Relaxed structures: Ag2GeS3

Films of Ag2GeS3 were cut with (001) or (010) faces. Each has the bulk's composition, and bare surfaces. Indices refer to the conventional cell of the ordered crystal (P21/c). The in-plane lattice was held at the bulk's, and all atoms relaxed.

Ag2GeS3 (P21/c), relaxed in PBEsol (VASP):
{"group": "P2_1/c", "cell": {"a": 6.884, "b": 6.487, "c": 13.578, "beta": 120.13}, "sites": [["Ag", "4e", 0.1413, 0.0321, 0.2087], ["Ag", "4e", 0.2999, 0.6541, 0.146], ["Ge", "4e", 0.3409, 0.1601, 0.0058], ["S", "4e", 0.0629, 0.1977, 0.3525], ["S", "4e", 0.3161, 0.6906, 0.4831], ["S", "4e", 0.3629, 0.2332, 0.6648]]}

The (001) surface of Ag2GeS3 (P21/c), 11.7 Å film, relaxed in r2SCAN (VASP):
24
Lattice="6.9502 0 0 0 6.6133 0 0 0 23.7732" pbc="T T F"
S 4.94 1.57 6.936
Ag 3.31 3.299 6.927
S 1.859 5.2 7.152
Ag 4.104 6.015 7.918
S 1.088 2.035 8.767
Ge 5.767 2.229 8.846
Ge 1.088 4.306 8.997
S 5.769 4.491 9.175
Ag 2.369 0.904 10.624
S 4.908 1.254 10.624
S 2.044 4.982 10.853
Ag 3.857 3.397 11.491
Ag 6.467 0.09 12.282
S 1.33 1.675 12.92
Ag 1.005 4.211 13.149
S 5.416 4.56 13.15
S 4.555 1.184 14.598
Ge 2.286 0.999 14.776
Ge 4.557 5.536 14.928
S 2.286 5.341 15.007
Ag 6.22 2.708 15.855
S 1.515 1.893 16.621
S 5.384 4.877 16.838
Ag 0.064 6.605 16.846

The (001) surface of Ag2GeS3 (P21/c), 11.7 Å film, relaxed in PBEsol (VASP):
24
Lattice="6.8829 0 0 0 6.4877 0 0 0 23.7732" pbc="T T F"
S 4.904 1.517 6.942
Ag 3.294 3.221 7
S 1.907 5.138 7.185
Ag 4.151 5.861 7.945
S 1.13 1.965 8.77
Ge 5.733 2.166 8.864
Ge 1.125 4.239 9.035
S 5.73 4.428 9.236
S 4.843 1.189 10.639
Ag 2.335 0.939 10.675
S 2.081 4.909 10.902
Ag 3.888 3.355 11.435
Ag 6.336 0.111 12.338
S 1.261 1.665 12.872
Ag 1.006 4.183 13.099
S 5.381 4.432 13.134
S 4.494 1.184 14.537
Ge 2.216 0.995 14.739
Ge 4.491 5.41 14.909
S 2.212 5.209 15.003
Ag 6.073 2.617 15.828
S 1.434 1.894 16.588
S 5.32 4.761 16.831
Ag 0.047 6.464 16.774

The (010) surface of Ag2GeS3 (P21/c), 9.7 Å film, relaxed in r2SCAN (VASP):
36
Lattice="6.9502 0.0243 0 -0.0261 11.8606 0 0 0 22.3128" pbc="T T F"
S 0.937 5.777 7.116
S 1.514 10.012 7.39
S 4.652 4.047 7.538
Ge 5.831 5.87 7.683
S 1.55 1.827 7.833
Ag 6.059 2.009 7.86
S 4.762 7.633 8.143
S 4.619 11.777 8.236
Ag 2.148 7.677 8.281
Ge 2.308 11.724 8.429
Ag 6.496 9.351 8.632
Ag 2.281 4.369 8.677
Ag 4.959 3.886 10.067
Ag 0.704 2.242 10.34
Ge 4.651 11.818 10.496
S 2.384 11.72 10.761
S 1.975 7.712 10.898
S 5.756 10.019 11.109
S 2.294 4.076 11.203
S 5.463 1.794 11.415
S 5.873 5.802 11.552
Ge 1.189 5.876 11.817
Ag 4.166 8.185 11.972
Ag 1.471 9.804 12.246
Ag 5.743 10.311 13.636
Ag 3.034 3.409 13.681
Ge 5.796 5.806 13.884
Ag 5.636 1.759 14.032
S 1.157 5.835 14.077
S 1.3 1.691 14.17
S 5.012 7.77 14.48
Ag 2.571 7.928 14.453
Ge 2.343 11.788 14.63
S 1.164 9.965 14.775
S 5.002 4.094 14.923
S 4.399 11.719 15.197

The (010) surface of Ag2GeS3 (P21/c), 9.7 Å film, relaxed in PBEsol (VASP):
36
Lattice="6.8829 -0.0001 0 -0.0671 11.7439 0 0 0 22.3128" pbc="T T F"
S 0.936 5.701 7.291
S 1.417 9.851 7.436
S 4.571 3.926 7.547
S 1.49 1.8 7.839
Ag 5.961 1.934 7.928
Ge 5.745 5.754 7.852
S 4.646 7.531 8.245
S 4.535 11.609 8.247
Ag 2.08 7.615 8.377
Ge 2.218 11.579 8.461
Ag 2.295 4.22 8.71
Ag 6.341 9.247 8.676
Ag 5.004 3.923 10.026
Ag 0.738 2.247 10.328
Ge 4.577 11.724 10.51
S 2.296 11.669 10.804
S 1.963 7.722 10.932
S 5.707 9.924 11.104
S 2.299 4.052 11.209
S 5.438 1.85 11.38
S 5.771 5.797 11.509
Ge 1.17 5.852 11.802
Ag 4.146 8.118 11.985
Ag 1.529 9.795 12.286
Ag 2.933 3.375 13.637
Ag 5.703 10.092 13.603
Ag 5.555 1.743 13.936
Ge 5.693 5.707 13.852
S 1.238 1.659 14.068
S 1.127 5.737 14.066
Ag 2.486 7.806 14.385
S 4.898 7.672 14.474
Ge 2.27 11.626 14.461
S 1.096 9.798 14.766
S 4.892 3.979 14.877
S 4.344 11.573 15.022
